Relaxed structures from a DFT study of the etch step (*Ge)(*GeH)(*Si)Si(OH) + H2O(g) → (*GeH)(*Si)Si(OH)2 + *GeH (H2O breaking the Si-Ge back bond) on Si0.5Ge0.5(100)-(2×1), with one H on each dimer atom

They can include metastable forms, forms that only their symmetry keeps from distorting, and reference structures, such as a clean host or a free molecule. Many lattices were held, and may come from another functional. Learned potentials proposed many of the starting structures, and made any amorphous part.

A slab (28 Ge, 26 H, 2 O and 28 Si atoms), relaxed in r2SCAN+rVV10 with the first 32 atoms held:
84
Lattice="11.0667 0 0 0 11.0667 0 0 0 25" pbc="T T F"
H 3.598 0.842 6.015
H 9.121 0.841 6.005
H 4.704 1.916 6.021
H 10.257 1.954 6.036
H 0.807 3.582 6.037
H 6.372 3.599 6.016
H 1.93 4.685 6.029
H 7.483 4.721 6.046
H 9.133 6.326 6.044
H 3.584 6.371 6
H 4.724 7.489 6.036
H 10.237 7.505 6.044
H 0.831 9.102 6.049
H 6.342 9.119 6.042
H 1.928 10.234 6.016
H 7.467 10.225 6.018
Ge 2.767 0 6.959
Ge 8.3 0 6.959
Si 0 2.767 6.959
Ge 5.533 2.767 6.959
Ge 2.767 5.533 6.959
Si 8.3 5.533 6.959
Si 0 8.3 6.959
Si 5.533 8.3 6.959
Si 1.383 1.383 8.343
Ge 6.917 1.383 8.343
Si 4.15 4.15 8.343
Ge 9.683 4.15 8.343
Si 1.383 6.917 8.343
Si 6.917 6.917 8.343
Ge 4.15 9.683 8.343
Ge 9.683 9.683 8.343
Si 2.724 2.808 9.673
Si 0.052 5.512 9.704
Ge 5.533 5.536 9.729
Ge 2.754 8.28 9.746
Si 8.255 8.3 9.69
Si 5.549 11.048 9.72
Ge 11.065 0.045 9.765
Ge 8.333 2.741 9.793
Ge 4.116 1.387 10.995
Ge 9.663 6.898 10.993
Si 1.367 4.125 11.131
Si 6.94 4.17 11.07
Si 1.4 9.705 11.066
Si 9.714 1.396 11.238
Ge 4.167 6.928 11.232
Ge 6.902 9.661 11.175
Ge 5.544 2.777 12.376
Si 8.275 5.546 12.378
Ge 11.05 8.327 12.37
Si 2.774 11.051 12.373
Si 0.041 2.762 12.578
Ge 2.729 5.493 12.612
Ge 8.339 11.047 12.643
Si 5.539 8.311 12.666
Si 1.455 1.287 13.821
Ge 6.83 1.422 13.944
Ge 9.645 4.234 13.86
Si 6.994 6.854 13.871
Ge 1.285 6.981 13.932
Si 9.775 9.601 13.928
Si 4.088 9.776 13.866
Ge 4.224 4.086 13.952
Si 4.989 0.462 15.133
Ge 3.255 2.183 15.144
Si 6.079 5.069 15.108
Ge 2.25 8.883 15.125
Si 0.496 10.601 15.074
Ge 7.789 3.306 15.158
Si 10.531 6.046 15.151
Ge 8.807 7.779 15.16
H 5.323 0.09 16.537
H 10.886 5.641 16.543
O 5.621 8.401 16.547
H 0.158 11.012 16.469
H 2.819 2.536 16.587
H 8.18 2.983 16.622
H 8.408 8.149 16.6
H 2.619 8.551 16.596
O 5.732 5.602 16.66
H 5.621 7.457 16.777
H 4.776 8.729 16.872
H 5.495 4.932 17.308

A slab (28 Ge, 26 H, 2 O and 28 Si atoms), relaxed in r2SCAN+rVV10 with the first 32 atoms held:
84
Lattice="11.0667 0 0 0 11.0667 0 0 0 25" pbc="T T F"
H 3.598 0.842 6.015
H 9.121 0.841 6.005
H 4.704 1.916 6.021
H 10.257 1.954 6.036
H 0.807 3.582 6.037
H 6.372 3.599 6.016
H 1.93 4.685 6.029
H 7.483 4.721 6.046
H 9.133 6.326 6.044
H 3.584 6.371 6
H 4.724 7.489 6.036
H 10.237 7.505 6.044
H 0.831 9.102 6.049
H 6.342 9.119 6.042
H 1.928 10.234 6.016
H 7.467 10.225 6.018
Ge 2.767 0 6.959
Ge 8.3 0 6.959
Si 0 2.767 6.959
Ge 5.533 2.767 6.959
Ge 2.767 5.533 6.959
Si 8.3 5.533 6.959
Si 0 8.3 6.959
Si 5.533 8.3 6.959
Si 1.383 1.383 8.343
Ge 6.917 1.383 8.343
Si 4.15 4.15 8.343
Ge 9.683 4.15 8.343
Si 1.383 6.917 8.343
Si 6.917 6.917 8.343
Ge 4.15 9.683 8.343
Ge 9.683 9.683 8.343
Si 2.723 2.808 9.674
Si 0.054 5.511 9.705
Ge 5.533 5.534 9.729
Ge 2.754 8.279 9.746
Si 8.257 8.299 9.688
Si 5.547 11.05 9.719
Ge 11.064 0.046 9.765
Ge 8.332 2.742 9.793
Ge 4.12 1.393 10.996
Ge 9.663 6.894 10.993
Si 1.367 4.124 11.135
Si 6.937 4.166 11.072
Si 1.398 9.703 11.064
Si 9.716 1.4 11.238
Ge 4.159 6.918 11.231
Ge 6.904 9.663 11.17
Ge 5.538 2.786 12.387
Si 8.277 5.54 12.375
Ge 11.052 8.322 12.368
Si 2.768 11.059 12.363
Si 0.039 2.765 12.584
Ge 2.734 5.476 12.624
Si 5.541 8.302 12.65
Ge 8.338 11.054 12.639
Si 1.459 1.291 13.826
Si 4.085 9.776 13.839
Ge 6.839 1.435 13.945
Ge 9.63 4.226 13.87
Si 6.979 6.831 13.861
Ge 1.281 6.97 13.931
Si 9.779 9.608 13.918
Ge 4.239 4.093 13.982
Si 4.989 0.461 15.111
Ge 8.797 7.781 15.13
Ge 2.247 8.883 15.108
Si 0.497 10.606 15.073
Ge 3.254 2.187 15.157
Ge 7.777 3.314 15.187
Si 6.073 5.085 15.185
Si 10.522 6.043 15.155
H 5.335 0.036 16.505
H 0.167 11.004 16.473
H 2.823 2.503 16.607
H 8.203 2.955 16.629
H 10.865 5.656 16.553
H 8.378 8.169 16.571
H 2.632 8.561 16.581
O 5.751 5.493 16.735
H 5.617 6.447 16.923
H 4.552 8.559 16.9
H 6.074 8.797 16.895
O 5.399 8.152 17.128

A slab (28 Ge, 26 H, 2 O and 28 Si atoms), relaxed in r2SCAN+rVV10 with the first 32 atoms held:
84
Lattice="11.0667 0 0 0 11.0667 0 0 0 25" pbc="T T F"
H 3.598 0.842 6.015
H 9.121 0.841 6.005
H 4.704 1.916 6.021
H 10.257 1.954 6.036
H 0.807 3.582 6.037
H 6.372 3.599 6.016
H 1.93 4.685 6.029
H 7.483 4.721 6.046
H 9.133 6.326 6.044
H 3.584 6.371 6
H 4.724 7.489 6.036
H 10.237 7.505 6.044
H 0.831 9.102 6.049
H 6.342 9.119 6.042
H 1.928 10.234 6.016
H 7.467 10.225 6.018
Ge 2.767 0 6.959
Ge 8.3 0 6.959
Si 0 2.767 6.959
Ge 5.533 2.767 6.959
Ge 2.767 5.533 6.959
Si 8.3 5.533 6.959
Si 0 8.3 6.959
Si 5.533 8.3 6.959
Si 1.383 1.383 8.343
Ge 6.917 1.383 8.343
Si 4.15 4.15 8.343
Ge 9.683 4.15 8.343
Si 1.383 6.917 8.343
Si 6.917 6.917 8.343
Ge 4.15 9.683 8.343
Ge 9.683 9.683 8.343
Si 2.725 2.807 9.673
Si 0.052 5.513 9.705
Ge 5.533 5.536 9.729
Ge 2.754 8.28 9.747
Si 8.256 8.299 9.689
Si 5.548 11.048 9.72
Ge -0.001 0.045 9.765
Ge 8.333 2.741 9.793
Ge 4.116 1.387 10.996
Ge 9.661 6.896 10.994
Si 1.367 4.125 11.131
Si 6.937 4.167 11.07
Si 1.399 9.704 11.067
Si 9.714 1.395 11.237
Ge 4.167 6.928 11.233
Ge 6.902 9.66 11.174
Ge 5.541 2.778 12.379
Si 8.273 5.545 12.378
Ge 11.051 8.324 12.37
Si 2.774 11.051 12.372
Si 0.04 2.762 12.578
Ge 2.729 5.492 12.613
Ge 8.339 11.047 12.642
Si 5.539 8.31 12.666
Si 1.454 1.287 13.821
Ge 6.831 1.422 13.944
Ge 9.642 4.232 13.858
Si 6.992 6.852 13.873
Ge 1.285 6.978 13.933
Si 9.776 9.6 13.926
Si 4.088 9.777 13.865
Ge 4.223 4.087 13.957
Si 4.991 0.461 15.132
Ge 3.256 2.182 15.145
Si 6.078 5.07 15.114
Si 10.529 6.044 15.148
Ge 2.248 8.884 15.125
Si 0.495 10.603 15.075
Ge 7.788 3.306 15.161
Ge 8.806 7.779 15.159
H 5.326 0.089 16.536
H 10.881 5.636 16.54
H 0.158 11.013 16.47
H 2.823 2.53 16.591
H 8.179 2.982 16.625
H 8.406 8.149 16.599
O 5.617 8.411 16.567
H 2.62 8.55 16.596
O 5.734 5.602 16.666
H 5.613 7.463 16.783
H 4.749 8.724 16.842
H 5.429 4.941 17.295

A slab (28 Ge, 26 H, 2 O and 28 Si atoms), relaxed in r2SCAN+rVV10 with the first 32 atoms held:
84
Lattice="11.0667 0 0 0 11.0667 0 0 0 25" pbc="T T F"
H 3.598 0.842 6.015
H 9.121 0.841 6.005
H 4.704 1.916 6.021
H 10.257 1.954 6.036
H 0.807 3.582 6.037
H 6.372 3.599 6.016
H 1.93 4.685 6.029
H 7.483 4.721 6.046
H 9.133 6.326 6.044
H 3.584 6.371 6
H 4.724 7.489 6.036
H 10.237 7.505 6.044
H 0.831 9.102 6.049
H 6.342 9.119 6.042
H 1.928 10.234 6.016
H 7.467 10.225 6.018
Ge 2.767 0 6.959
Ge 8.3 0 6.959
Si 0 2.767 6.959
Ge 5.533 2.767 6.959
Ge 2.767 5.533 6.959
Si 8.3 5.533 6.959
Si 0 8.3 6.959
Si 5.533 8.3 6.959
Si 1.383 1.383 8.343
Ge 6.917 1.383 8.343
Si 4.15 4.15 8.343
Ge 9.683 4.15 8.343
Si 1.383 6.917 8.343
Si 6.917 6.917 8.343
Ge 4.15 9.683 8.343
Ge 9.683 9.683 8.343
Si 2.723 2.809 9.675
Si 0.055 5.511 9.705
Ge 5.532 5.534 9.729
Ge 2.752 8.279 9.746
Si 8.257 8.3 9.688
Si 5.547 11.051 9.718
Ge -0.001 0.045 9.765
Ge 8.335 2.739 9.792
Ge 4.117 1.39 10.996
Ge 9.669 6.9 10.99
Si 1.369 4.127 11.138
Si 6.936 4.162 11.068
Si 1.396 9.702 11.068
Si 9.719 1.398 11.239
Ge 4.154 6.915 11.231
Ge 6.904 9.667 11.169
Ge 5.538 2.781 12.385
Si 8.286 5.535 12.361
Ge 11.06 8.316 12.379
Si 2.769 11.055 12.367
Si 0.045 2.761 12.586
Ge 2.726 5.483 12.634
Si 5.532 8.309 12.641
Ge 8.341 11.055 12.642
Si 1.463 1.287 13.832
Si 6.987 6.84 13.828
Si 4.083 9.774 13.847
Ge 6.832 1.429 13.947
Ge 9.638 4.228 13.864
Si 9.782 9.61 13.92
Ge 4.213 4.07 13.974
Ge 1.293 6.977 13.957
Si 4.995 0.447 15.124
Si 6.059 5.085 15.104
Ge 8.796 7.776 15.12
Ge 2.261 8.881 15.138
Si 0.504 10.6 15.079
Ge 3.257 2.17 15.176
Ge 7.776 3.322 15.169
Si 10.522 6.044 15.151
H 5.352 0.021 16.509
O 2.742 5.492 16.508
H 0.159 11.013 16.472
H 2.829 2.492 16.621
H 8.178 2.997 16.63
O 5.584 5.564 16.642
H 10.827 5.657 16.56
H 8.349 8.139 16.561
H 2.663 8.569 16.6
H 3.672 5.618 16.758
H 2.235 6.01 17.139
H 6.197 6.137 17.115

A slab (28 Ge, 26 H, 2 O and 28 Si atoms), relaxed in r2SCAN+rVV10 with the first 32 atoms held:
84
Lattice="11.0667 0 0 0 11.0667 0 0 0 25" pbc="T T F"
H 3.598 0.842 6.015
H 9.121 0.841 6.005
H 4.704 1.916 6.021
H 10.257 1.954 6.036
H 0.807 3.582 6.037
H 6.372 3.599 6.016
H 1.93 4.685 6.029
H 7.483 4.721 6.046
H 9.133 6.326 6.044
H 3.584 6.371 6
H 4.724 7.489 6.036
H 10.237 7.505 6.044
H 0.831 9.102 6.049
H 6.342 9.119 6.042
H 1.928 10.234 6.016
H 7.467 10.225 6.018
Ge 2.767 0 6.959
Ge 8.3 0 6.959
Si 0 2.767 6.959
Ge 5.533 2.767 6.959
Ge 2.767 5.533 6.959
Si 8.3 5.533 6.959
Si 0 8.3 6.959
Si 5.533 8.3 6.959
Si 1.383 1.383 8.343
Ge 6.917 1.383 8.343
Si 4.15 4.15 8.343
Ge 9.683 4.15 8.343
Si 1.383 6.917 8.343
Si 6.917 6.917 8.343
Ge 4.15 9.683 8.343
Ge 9.683 9.683 8.343
Si 2.723 2.809 9.675
Si 0.054 5.511 9.705
Ge 5.533 5.534 9.729
Ge 2.752 8.279 9.746
Si 8.257 8.3 9.688
Si 5.547 11.051 9.718
Ge 11.065 0.045 9.766
Ge 8.334 2.74 9.793
Ge 4.117 1.391 10.996
Ge 9.667 6.898 10.991
Si 1.368 4.126 11.137
Si 6.936 4.162 11.069
Si 1.396 9.703 11.067
Si 9.718 1.399 11.24
Ge 4.155 6.916 11.231
Ge 6.905 9.668 11.169
Ge 5.536 2.782 12.384
Si 8.284 5.535 12.365
Ge 11.057 8.318 12.376
Si 2.768 11.056 12.367
Si 0.045 2.761 12.586
Ge 2.726 5.484 12.63
Si 5.535 8.308 12.642
Ge 8.34 11.055 12.643
Si 1.463 1.288 13.833
Si 6.987 6.841 13.836
Si 4.088 9.777 13.844
Ge 6.83 1.431 13.946
Ge 9.64 4.23 13.866
Ge 1.288 6.975 13.948
Si 9.78 9.609 13.921
Ge 4.211 4.072 13.973
Si 4.994 0.45 15.126
Si 6.059 5.079 15.104
Ge 8.798 7.776 15.125
Ge 2.26 8.884 15.123
Si 0.502 10.6 15.08
Ge 3.257 2.172 15.176
Ge 7.778 3.321 15.168
Si 10.524 6.044 15.155
H 5.352 0.02 16.51
H 0.164 11.004 16.476
H 2.827 2.502 16.617
H 8.176 2.996 16.629
O 2.723 5.473 16.636
O 5.572 5.53 16.643
H 10.843 5.659 16.56
H 8.354 8.143 16.564
H 2.661 8.561 16.587
H 3.678 5.527 16.811
H 2.386 6.336 16.899
H 6.215 5.996 17.187
